Relaxed structures from a DFT study of these cases:
- an O vacancy with added N near the interface of amorphous HfO2 on amorphous InGa3Zn2O8
- an O vacancy near the interface of amorphous HfO2 on amorphous InGa3Zn2O8

They can include metastable forms and reference structures, such as a clean host or a free molecule. Learned potentials proposed many of the starting structures, and made any amorphous part.

A periodic cell (Ga30Hf40In10NO159Zn20, charge +2, net moment 1 μB), relaxed in r2SCAN:
260
Lattice="11 0 0 0 11 0 0 0 25.96" pbc="T T T"
O 6.253 8.424 -0.001
Ga 0.86 4.917 0.122
O 0.634 1.491 0.553
Ga 1.803 9.43 0.571
O 4.363 10.98 0.658
O 4.507 5.756 0.803
Zn 4.834 1.879 0.945
O 10.269 5.881 0.932
O 0.451 8.183 0.863
O 3.417 8.489 0.931
In 9.715 2.466 1.078
O 7.72 9.985 1.292
O 1.823 5.625 1.591
Zn 7.301 0.859 1.71
O 7.19 5.853 1.696
Zn 7.094 7.978 1.746
In 9.804 9.835 1.826
Zn 5.682 4.594 2.048
O 1.062 10.425 1.977
O 3.214 2.017 2.12
Ga 4.517 9.809 2.118
Ga 1.442 1.352 2.248
O 6.203 2.666 2.161
Zn 2.661 3.893 2.291
Ga 0.492 6.838 2.25
O 9.029 7.808 2.315
O 9.363 0.891 2.49
Ga 8.921 5.601 2.504
In 3.467 6.823 2.48
O 8.933 3.719 2.553
O 0.844 3.185 2.707
O 5.269 8.115 2.847
O 5.802 0.099 2.986
O 1.709 7.875 3.192
O 4.042 4.809 3.373
O 3.363 10.235 3.51
Zn 7.545 2.91 3.615
O 10.612 5.856 3.564
Zn 4.126 1.111 3.69
Ga 1.515 9.69 3.73
O 10.307 9.657 4.009
O 1.153 0.765 4.109
Ga 0.285 4.226 4.136
O 8.178 6.059 4.239
In 10.069 0.84 4.53
In 9.07 7.951 4.455
Ga 6.757 10.673 4.475
Ga 5.518 7.872 4.702
O 7.131 8.917 4.72
O 3.619 6.928 4.796
O 8.011 1.017 4.939
O 6.636 3.592 5.129
O 3.635 2.137 5.207
O 10.257 3.096 5.185
Ga 3.493 5.062 5.167
O 1.642 4.827 5.355
Ga 7.323 5.199 5.568
O 1.627 9.328 5.598
O 6.002 6.451 5.749
O 5.821 0.301 5.944
In 1.952 1.191 5.997
Ga 2.792 8.025 6.021
Zn 5.06 2.949 6.179
O 4.582 8.698 6.312
O 9.736 7.834 6.443
O 10.757 0.292 6.559
Zn 10.971 9.298 6.604
Ga 7.436 1.153 6.754
O 4.09 4.597 6.884
Ga 10.456 3.258 7.001
Ga 4.706 10.391 7.054
O 8.206 5.191 7.238
Zn 1.387 5.433 7.217
O 1.129 2.543 7.307
Zn 5.471 7.163 7.4
O 2.997 10.986 7.375
O 2.09 7.207 7.529
O 9.037 2.225 7.621
O 6.297 2.357 7.576
Ga 8.85 6.885 7.721
O 8.226 10.712 7.722
O 10.826 4.733 8.116
Ga 9.873 0.482 8.222
O 7.229 7.691 8.225
O 0.28 9.734 8.64
O 5.666 10.44 8.598
In 7.676 3.619 8.66
Ga 7.303 9.474 8.804
Ga 2.096 10.254 8.831
Ga 4.195 4.648 8.857
O 4.523 6.653 8.93
Zn 1.818 2.587 9.018
Zn 5.425 1.557 9.196
O 3.807 2.823 9.152
O 9.819 6.983 9.319
Ga 2.706 7.231 9.369
O 3.332 9.06 9.479
O 6.053 4.662 9.605
O 2.48 5.335 9.624
O 1.919 0.663 9.943
Ga 10.303 5.287 9.868
O 9.863 0.935 10.034
Ga 10.607 8.614 10.045
O 7.126 2.086 10.108
O 8.82 9.362 10.081
In 6.237 6.654 10.278
O 8.91 4.153 10.355
O 6.316 8.851 10.419
O 1.231 7.706 10.542
Ga 4.706 9.859 10.546
O 4.811 0.657 10.783
O 1.184 3.007 10.771
Ga 8.282 1.004 11.014
Zn 0.455 0.393 11.12
In 3.251 1.879 11.228
Ga 1.928 4.696 11.392
Zn 7.279 3.559 11.537
O 0.082 5.216 11.534
Ga 7.797 9.069 11.607
O 3.56 3.859 11.772
O 4.808 6.56 11.817
O 0.031 9.521 11.828
In 10.294 3.128 12.078
N 7.501 7.26 12.134
O 7.593 10.751 12.247
O 4.455 9.344 12.289
O 8.348 2.135 12.505
Ga 1.143 7.954 12.451
Ga 4.704 4.944 12.588
O 10.934 1.22 12.793
O 2.131 6.246 12.837
O 2.733 0.825 12.932
O 6.287 4.139 12.991
O 8.015 6.51 13.046
Zn 5.479 7.934 13.004
O 1.275 3.627 13.335
O 10.651 7.331 13.426
Zn 10.402 10.359 13.47
Zn 3.447 10.152 13.618
O 9.741 4.183 13.844
Hf 0.328 5.447 13.867
O 2.125 8.563 14.022
Hf 7.379 0.865 14.127
Hf 1.502 1.829 14.123
O 4.345 5.189 14.438
Zn 9.085 7.212 14.64
O 5.69 2.038 14.736
Hf 3.207 6.878 14.709
O 8.919 10.684 14.674
O 5.024 7.892 14.846
Hf 5.86 4.03 15.075
O 0.577 10.832 15.057
O 6.139 10.603 15.231
O 8.407 2.122 15.377
O 1.714 5.616 15.383
O 2.944 2.307 15.512
O 3.351 10.481 15.519
O 7.448 5.053 15.649
O 0.241 2.275 15.703
O 10.173 5.87 15.665
Hf 9.261 3.991 15.876
O 8.038 8.025 15.968
Hf 9.918 0.817 16.102
Hf 4.58 0.952 16.119
Hf 1.598 9.441 16.153
Hf 6.192 8.846 16.388
O 2.769 7.664 16.579
O 0.043 8.076 16.682
O 5.462 3.956 17.051
O 0.023 4.105 17.141
Hf 0.758 6.187 17.119
Hf 1.829 2.972 17.154
O 5.551 7.157 17.497
O 10.157 10.358 17.479
O 5.956 1.19 17.587
Hf 9.171 8.481 17.702
O 8.499 4.234 17.762
Hf 6.894 5.56 17.825
O 9.536 1.815 17.878
O 3.517 1.87 17.889
O 4.962 9.693 17.881
O 7.508 9.655 17.86
O 2.162 10.086 17.885
O 2.249 4.793 18.033
Hf 3.743 8.048 18.428
O 1.06 1.745 18.532
O 8.293 6.837 18.613
Hf 5.288 2.817 18.805
O 10.804 5.751 18.942
Hf 10.097 3.626 18.958
O 1.707 7.476 18.96
Hf 10.102 0.396 19.244
Hf 6.426 10.921 19.182
Hf 2.696 0.485 19.316
O 6.165 4.704 19.475
O 10.174 8.432 19.507
O 3.903 6.429 19.655
O 6.934 2.07 19.779
Hf 1.822 5.589 19.937
O 4.646 0.925 19.978
O 3.29 9.396 20.069
O 8.372 10.784 20.07
O 0.805 10.767 20.179
O 8.912 4.536 20.321
O 4.194 3.447 20.431
O 0.778 3.875 20.359
O 9.918 2.049 20.456
Hf 9.493 6.524 20.455
Hf 1.008 8.756 20.477
O 6.133 9.742 20.886
O 2.379 1.576 21.134
Hf 7.574 3.291 21.248
Hf 4.764 5.33 21.198
O 0.435 6.803 21.274
O 8.046 7.687 21.295
Hf 0.587 2.261 21.568
O 2.694 5.632 21.756
Hf 8.081 9.639 21.774
Hf 4.383 9.058 21.869
O 10.244 9.461 21.906
Hf 4.219 2.015 21.997
O 6.648 4.93 22.019
O 5.284 7.192 22.031
O 2.294 8.473 22.137
O 6.231 2.168 22.488
O 9.159 5.785 22.528
O 4.261 10.975 22.53
O 8.724 2.819 22.869
O 4.241 3.98 22.899
Hf 7.236 6.714 22.964
Hf 1.65 6.807 23.079
O 0.555 3.458 23.165
O 0.415 0.949 23.283
O 7.117 8.759 23.437
O 8.637 10.785 23.451
Hf 10.619 10.164 23.701
Hf 9.71 4.345 23.8
O 3.193 1.749 24.029
O 0.38 8.261 23.997
O 4.221 8.934 24.039
Hf 7.132 2.234 24.374
O 3.086 6.35 24.438
O 0.294 5.83 24.479
O 5.768 5.974 24.497
Hf 3.957 10.887 24.567
O 6.095 0.355 24.681
Hf 1.304 2.146 24.737
Hf 4.155 4.488 24.771
O 8.403 6.777 24.777
O 8.06 3.997 24.974
O 1.929 10.463 25.032
Hf 7.484 9.953 25.119
O 5.465 3.038 25.393
Hf 10.178 7.404 25.384
Hf 4.604 7.476 25.382
O 10.681 3.53 25.525
O 9.585 9.464 25.459
O 2.352 3.821 25.554
Zn 7.238 5.519 25.79
O 8.215 1.358 25.897

A periodic cell (Ga30Hf40In10NO159Zn20, charge +2, net moment 1 μB), relaxed in r2SCAN:
260
Lattice="11 0 0 0 11 0 0 0 25.96" pbc="T T T"
O 6.317 8.394 0.004
Ga 0.883 4.846 0.212
O 0.614 1.306 0.355
Ga 1.821 9.341 0.558
O 4.517 5.737 0.738
O 4.284 10.99 0.652
O 0.59 8.002 0.796
O 3.468 8.46 0.914
Zn 4.76 1.889 0.992
O 10.275 5.831 0.96
In 9.7 2.457 1.071
O 7.701 9.957 1.343
Zn 7.274 0.856 1.72
O 1.828 5.509 1.706
O 7.179 5.876 1.71
Zn 7.096 7.975 1.788
In 9.784 9.828 1.842
O 1.017 10.355 1.935
Ga 1.377 1.295 2.104
O 6.218 2.636 2.141
Zn 5.698 4.585 2.076
Ga 4.501 9.78 2.086
O 3.135 2.019 2.163
Ga 0.497 6.784 2.285
O 0.564 3.033 2.352
O 9.062 7.796 2.351
O 9.339 0.88 2.458
Ga 8.89 5.636 2.53
In 3.456 6.779 2.458
O 8.911 3.743 2.581
Zn 2.603 3.829 2.683
O 5.239 8.087 2.851
O 5.758 0.068 2.965
O 1.688 7.881 3.168
O 4.211 4.889 3.363
O 3.337 10.174 3.472
Zn 7.538 2.882 3.625
O 10.572 5.818 3.582
Zn 4.03 1.016 3.696
Ga 1.498 9.694 3.729
Ga 0.101 4.065 3.841
O 10.274 9.676 4.024
O 1.155 0.788 4.057
O 8.143 6.096 4.278
Ga 6.739 10.671 4.445
In 10.066 0.829 4.49
In 9.065 7.966 4.52
O 1.833 4.237 4.555
Ga 5.464 7.904 4.691
O 7.104 8.916 4.719
O 3.44 6.899 4.835
O 7.986 1.043 4.87
O 10.19 3.001 5.043
O 6.613 3.571 5.135
Ga 3.389 5.055 5.105
O 3.664 2.027 5.231
Ga 7.194 5.23 5.535
O 1.594 9.365 5.588
O 5.854 6.453 5.714
O 5.835 0.299 5.928
In 1.869 1.385 5.995
Ga 2.728 8.052 6.045
Zn 5.017 2.971 6.141
O 4.533 8.737 6.274
O 9.702 7.944 6.524
O 10.804 0.411 6.563
Ga 7.401 1.226 6.674
Zn 10.986 9.382 6.654
Ga 10.357 3.472 6.8
O 3.942 4.558 6.797
Ga 4.699 10.432 7.044
O 7.958 5.218 7.234
O 1.003 2.784 7.313
O 3.015 0.107 7.362
O 10.482 5.202 7.399
Zn 5.526 7.264 7.379
O 6.245 2.355 7.564
O 9.011 2.411 7.595
O 2.02 7.421 7.635
O 8.257 10.843 7.634
Ga 9.109 6.642 7.697
Zn 1.088 5.771 8.033
Ga 9.848 0.706 8.158
O 7.344 7.601 8.207
In 7.552 3.736 8.645
Ga 7.427 9.431 8.62
O 0.419 9.821 8.619
O 5.743 10.295 8.554
Ga 4.033 4.66 8.694
Ga 2.183 10.413 8.85
O 4.475 6.768 8.884
Zn 1.625 2.63 9.049
O 3.64 2.841 9.089
Zn 5.434 1.664 9.156
O 5.772 4.627 9.334
O 9.938 7.027 9.422
Ga 2.8 7.457 9.381
O 2.341 5.452 9.507
O 3.391 9.241 9.589
Ga 10.701 8.721 9.939
O 8.91 9.536 9.854
O 1.897 0.799 9.984
O 9.926 1.086 9.998
In 6.325 6.54 10.031
O 7.178 2.29 10.142
O 6.442 8.724 10.418
O 8.082 5.02 10.499
Ga 4.91 9.879 10.542
O 1.323 7.804 10.559
O 4.873 0.707 10.665
O 1.096 3.169 10.817
Ga 8.318 1.11 10.93
Ga 9.455 6.141 11.013
Zn 0.459 0.409 11.148
In 3.34 2.028 11.12
Ga 1.818 4.881 11.313
Ga 7.965 9.185 11.396
O 3.483 4.055 11.637
O 10.884 5.255 11.715
Zn 7.34 3.648 11.756
O 5.321 6.469 11.832
O 10.96 9.545 11.755
N 8.433 7.488 12.055
O 7.635 10.821 12.125
In 10.502 3.008 12.294
O 4.739 9.39 12.331
Ga 1.178 8.037 12.436
O 8.523 2.172 12.454
Ga 4.781 4.906 12.529
O 2.071 6.274 12.746
O 3.049 1.022 12.875
O 0.219 1.125 12.957
O 6.04 3.71 13.109
O 7.729 7.196 13.141
Zn 5.729 7.912 13.057
Zn 10.353 10.354 13.431
O 1.237 3.63 13.509
O 10.748 7.433 13.516
Zn 3.566 10.232 13.509
O 9.616 4.244 13.792
Hf 0.254 5.462 13.904
O 2.256 8.652 13.893
Hf 7.382 0.891 14.097
Hf 1.91 1.892 14.233
O 4.247 5.25 14.295
Hf 3.172 6.914 14.635
O 8.823 10.686 14.626
O 4.999 7.855 14.839
O 5.741 1.855 14.989
Zn 9.649 7.769 15.037
O 0.218 10.343 15.144
Hf 5.301 3.796 15.227
O 6.173 10.462 15.178
O 8.547 2.116 15.305
O 1.67 5.711 15.338
O 3 10.918 15.306
O 3.22 2.836 15.509
O 7.034 4.891 15.646
Hf 8.884 4.141 15.728
O 10.077 5.863 15.666
O 0.729 1.767 15.88
Hf 9.96 0.761 16.082
O 8.094 8.047 16.061
Hf 1.642 9.448 16.141
Hf 4.724 0.562 16.309
Hf 6.182 8.707 16.327
O 2.735 7.682 16.53
O 10.952 8.048 16.713
O 0.023 3.98 16.974
Hf 0.673 6.122 17.09
Hf 1.889 2.946 17.218
O 5.282 3.934 17.225
O 4.665 9.706 17.32
O 5.498 7.14 17.543
O 9.88 10.358 17.55
O 6.035 1.092 17.738
O 8.443 4.252 17.695
O 9.605 1.813 17.846
O 3.523 1.715 17.871
Hf 6.774 5.492 17.871
Hf 9.005 8.489 17.888
O 2.05 10.153 17.874
O 2.19 4.814 18.012
O 7.248 9.515 18.074
Hf 3.688 8.006 18.407
O 1.076 1.78 18.691
O 8.179 6.772 18.683
Hf 5.277 2.741 18.9
Hf 10.094 3.608 18.851
O 10.748 5.713 18.875
O 1.692 7.495 18.978
Hf 10.197 0.448 19.241
Hf 2.709 0.456 19.375
Hf 6.582 10.996 19.416
O 6.135 4.647 19.541
O 3.876 6.382 19.644
O 10.126 8.351 19.579
O 6.998 2.056 19.857
Hf 1.813 5.6 19.936
O 4.688 0.911 20.04
O 3.51 9.395 19.962
O 8.874 4.468 20.224
O 0.842 10.695 20.188
O 8.504 10.766 20.153
O 0.749 3.907 20.32
O 9.893 2.066 20.466
O 4.152 3.408 20.457
Hf 9.462 6.418 20.453
Hf 0.909 8.704 20.544
O 6.246 9.784 21.052
O 2.377 1.569 21.156
Hf 4.757 5.289 21.221
Hf 7.646 3.275 21.326
O 0.418 6.725 21.275
O 8.099 7.653 21.33
Hf 0.582 2.315 21.544
O 2.69 5.579 21.753
Hf 4.424 9.025 21.859
Hf 8.21 9.589 21.874
O 6.645 4.881 22.048
O 5.335 7.166 22.004
O 10.349 9.427 21.971
Hf 4.208 1.995 22.058
O 2.335 8.404 22.062
O 9.146 5.646 22.435
O 6.228 2.13 22.511
O 4.209 10.937 22.518
O 4.25 3.968 22.926
O 8.699 2.816 22.984
Hf 7.277 6.652 22.959
O 0.481 3.487 23.141
Hf 1.668 6.746 23.092
O 0.464 0.935 23.23
O 7.309 8.666 23.538
O 8.749 10.745 23.521
Hf 10.746 10.149 23.791
Hf 9.652 4.391 23.925
O 3.186 1.7 24.035
O 0.382 8.185 23.973
O 4.304 8.897 24.004
Hf 7.1 2.181 24.417
O 3.136 6.355 24.405
O 0.347 5.778 24.521
O 5.83 5.957 24.486
Hf 3.934 10.834 24.556
O 6.08 0.281 24.663
Hf 1.278 2.188 24.672
O 8.551 6.447 24.709
Hf 4.156 4.479 24.817
O 1.917 10.264 24.944
O 8.068 3.86 25.159
Hf 7.535 9.972 25.174
O 5.431 2.99 25.409
Hf 10.223 7.345 25.399
Hf 4.671 7.452 25.369
O 10.7 3.495 25.54
O 2.35 3.817 25.5
O 9.646 9.393 25.539
Zn 7.225 5.446 25.824
O 8.197 1.22 25.883

A periodic cell (Ga30Hf40In10NO159Zn20, net moment 1 μB), relaxed in r2SCAN:
260
Lattice="11 0 0 0 11 0 0 0 25.96" pbc="T T T"
O 6.319 8.392 0.001
Ga 0.877 4.847 0.192
O 0.623 1.314 0.359
Ga 1.827 9.34 0.552
O 4.523 5.743 0.721
O 4.304 10.98 0.653
O 0.595 7.999 0.785
O 10.277 5.824 0.944
O 3.472 8.458 0.909
Zn 4.774 1.883 0.988
In 9.724 2.441 1.077
O 7.695 9.969 1.33
Zn 7.278 0.855 1.723
O 1.838 5.501 1.679
O 7.181 5.861 1.708
Zn 7.092 7.97 1.789
In 9.782 9.832 1.833
O 1.022 10.348 1.922
Ga 1.387 1.285 2.118
O 6.239 2.599 2.128
Zn 5.745 4.555 2.133
Ga 4.514 9.769 2.095
O 3.147 2.011 2.156
Ga 0.51 6.765 2.268
O 9.057 7.791 2.312
O 0.579 3.026 2.361
O 9.335 0.874 2.473
O 8.897 3.721 2.546
Ga 8.895 5.605 2.527
In 3.471 6.767 2.451
Zn 2.621 3.827 2.669
O 5.244 8.073 2.853
O 5.76 0.052 2.996
O 1.7 7.856 3.154
O 4.227 4.888 3.344
O 3.328 10.159 3.455
Zn 7.591 2.824 3.639
O 10.584 5.791 3.554
Zn 4.032 0.997 3.695
Ga 1.49 9.665 3.725
Ga 0.147 4.056 3.871
O 10.3 9.653 3.983
O 1.164 0.758 4.052
O 8.16 6.07 4.266
In 10.077 0.798 4.521
O 1.884 4.252 4.529
In 9.066 7.953 4.479
Ga 6.742 10.659 4.483
Ga 5.47 7.877 4.708
O 7.115 8.893 4.672
O 3.482 6.894 4.833
O 8.004 1.001 4.929
O 10.211 2.964 5.017
O 6.536 3.623 4.98
Ga 3.44 5.047 5.115
O 3.668 1.974 5.244
Ga 7.217 5.191 5.54
O 1.613 9.323 5.58
O 5.92 6.458 5.746
O 5.882 0.226 6.001
In 1.889 1.271 6.014
Zn 5.059 2.926 6.101
Ga 2.763 8.028 6.075
O 4.564 8.694 6.297
O 9.724 7.916 6.447
O 10.829 0.329 6.566
Zn 0.012 9.321 6.68
Ga 7.465 1.128 6.795
Ga 10.38 3.413 6.797
O 4.034 4.549 6.783
Ga 4.732 10.366 7.105
O 8.016 5.116 7.215
O 10.584 5.19 7.161
O 1.019 2.692 7.291
O 3.031 0.031 7.38
Zn 5.66 7.258 7.434
O 9.065 2.265 7.521
O 6.287 2.372 7.481
Ga 9.145 6.576 7.571
O 2.039 7.437 7.661
O 8.322 10.713 7.766
Ga 9.911 0.63 8.225
Zn 0.983 5.852 8.162
O 7.439 7.57 8.253
O 5.761 10.208 8.6
In 7.702 3.611 8.747
Ga 4.206 4.705 8.684
O 0.372 9.806 8.659
Ga 7.472 9.361 8.809
O 4.54 6.726 8.9
Ga 2.168 10.378 8.878
Zn 1.713 2.702 8.996
Zn 5.401 1.667 9.09
O 3.718 2.926 9.091
O 10.206 6.892 9.181
O 5.967 4.654 9.375
Ga 2.838 7.424 9.402
O 2.375 5.49 9.539
O 3.397 9.206 9.582
O 7.174 1.923 9.825
O 1.89 0.82 9.928
O 9.401 3.939 10.022
Ga 10.728 8.659 10.005
O 9.91 0.964 10.077
O 8.937 9.206 10.146
In 6.34 6.581 10.202
Ga 9.697 5.69 10.523
O 6.464 8.78 10.503
O 4.761 0.715 10.597
O 1.336 7.819 10.591
Ga 4.892 9.901 10.551
O 1.284 3.177 10.802
Ga 8.269 1.212 10.989
In 3.318 2.067 11.12
Zn 0.501 0.432 11.157
N 8.01 5.839 11.318
Ga 1.936 4.921 11.358
O 3.567 4.066 11.735
O 0.065 5.323 11.687
Ga 7.894 9.159 11.686
O 0.075 9.611 11.835
O 5.111 6.609 11.909
In 10.453 3.105 11.971
O 7.624 10.917 12.185
O 4.618 9.449 12.33
O 8.418 2.315 12.477
Ga 1.163 8.087 12.473
Zn 7.835 4.318 12.561
Ga 4.845 4.981 12.594
O 2.106 6.361 12.801
O 2.961 1.07 12.891
O 0.128 1.278 12.898
Zn 5.714 8.054 13.105
O 7.691 8.066 13.087
O 6.135 3.884 13.278
O 10.639 7.46 13.414
Zn 10.357 10.457 13.43
O 1.152 3.717 13.457
Zn 3.49 10.29 13.535
O 9.496 4.377 13.703
Hf 0.211 5.545 13.846
O 2.176 8.693 13.988
Hf 7.405 0.997 14.067
Hf 1.798 2.012 14.17
O 4.22 5.278 14.365
Zn 9.03 7.66 14.461
Hf 3.169 6.957 14.646
O 8.83 10.777 14.643
O 4.97 7.919 14.894
O 5.715 1.899 14.967
O 0.266 10.486 15.123
O 6.178 10.506 15.215
O 8.569 2.213 15.303
Hf 5.29 3.844 15.261
O 1.621 5.766 15.312
O 3.048 10.876 15.37
O 3.174 2.882 15.485
O 10.03 5.95 15.612
O 7.057 4.958 15.71
Hf 8.934 4.201 15.791
O 0.698 1.869 15.864
Hf 9.957 0.824 16.08
O 8.065 7.995 16.052
Hf 1.579 9.446 16.138
Hf 4.736 0.586 16.283
Hf 6.198 8.758 16.348
O 2.736 7.7 16.559
O 10.997 8.092 16.781
O 10.957 4.029 16.949
Hf 0.633 6.167 17.036
Hf 1.894 2.977 17.189
O 5.277 3.998 17.258
O 4.744 9.77 17.452
O 9.938 10.392 17.527
O 5.503 7.193 17.584
O 6.052 1.162 17.719
O 8.433 4.271 17.734
Hf 9.103 8.482 17.782
O 3.521 1.77 17.862
O 9.583 1.84 17.864
Hf 6.777 5.545 17.88
O 2.094 10.134 17.881
O 2.155 4.841 17.982
O 7.349 9.569 18.019
Hf 3.685 8.064 18.4
O 1.071 1.801 18.664
O 8.217 6.809 18.661
Hf 5.284 2.766 18.895
Hf 10.102 3.634 18.863
O 10.759 5.742 18.872
O 1.702 7.535 19.011
Hf 10.175 0.456 19.239
Hf 2.704 0.478 19.342
Hf 6.572 10.994 19.349
O 6.158 4.67 19.564
O 3.87 6.396 19.631
O 10.131 8.396 19.565
O 6.989 2.067 19.861
Hf 1.811 5.633 19.905
O 4.681 0.922 20.014
O 3.457 9.42 20.003
O 8.895 4.498 20.244
O 0.833 10.736 20.185
O 8.48 10.804 20.152
O 0.76 3.924 20.318
Hf 9.467 6.466 20.433
O 9.901 2.087 20.462
O 4.157 3.425 20.458
Hf 0.928 8.738 20.531
O 6.227 9.785 21.002
O 2.384 1.581 21.151
Hf 4.748 5.312 21.211
Hf 7.63 3.306 21.306
O 0.414 6.76 21.267
O 8.086 7.676 21.32
Hf 0.59 2.325 21.528
O 2.68 5.6 21.738
Hf 8.189 9.612 21.848
Hf 4.418 9.047 21.853
Hf 4.21 2.011 22.048
O 5.325 7.186 21.996
O 10.327 9.452 21.96
O 6.636 4.904 22.056
O 2.324 8.431 22.089
O 9.145 5.686 22.445
O 6.226 2.15 22.511
O 4.231 10.956 22.522
O 4.238 3.981 22.924
O 8.699 2.832 22.958
Hf 7.272 6.672 22.954
O 0.481 3.49 23.132
Hf 1.66 6.762 23.077
O 0.46 0.94 23.224
O 7.278 8.695 23.518
O 8.733 10.758 23.512
Hf 10.726 10.156 23.775
Hf 9.653 4.398 23.901
O 3.181 1.705 24.031
O 0.36 8.195 23.964
O 4.303 8.912 24.005
Hf 7.108 2.197 24.407
O 3.127 6.367 24.396
O 0.337 5.787 24.508
O 5.821 5.971 24.472
Hf 3.937 10.845 24.558
O 6.083 0.298 24.666
Hf 1.274 2.188 24.664
O 8.526 6.495 24.718
Hf 4.155 4.49 24.817
O 1.925 10.271 24.943
O 8.053 3.893 25.117
Hf 7.528 9.979 25.166
O 5.431 2.996 25.401
Hf 10.215 7.352 25.398
Hf 4.665 7.458 25.363
O 10.691 3.493 25.527
O 2.345 3.821 25.483
O 9.64 9.406 25.532
Zn 7.209 5.463 25.817
O 8.213 1.24 25.872
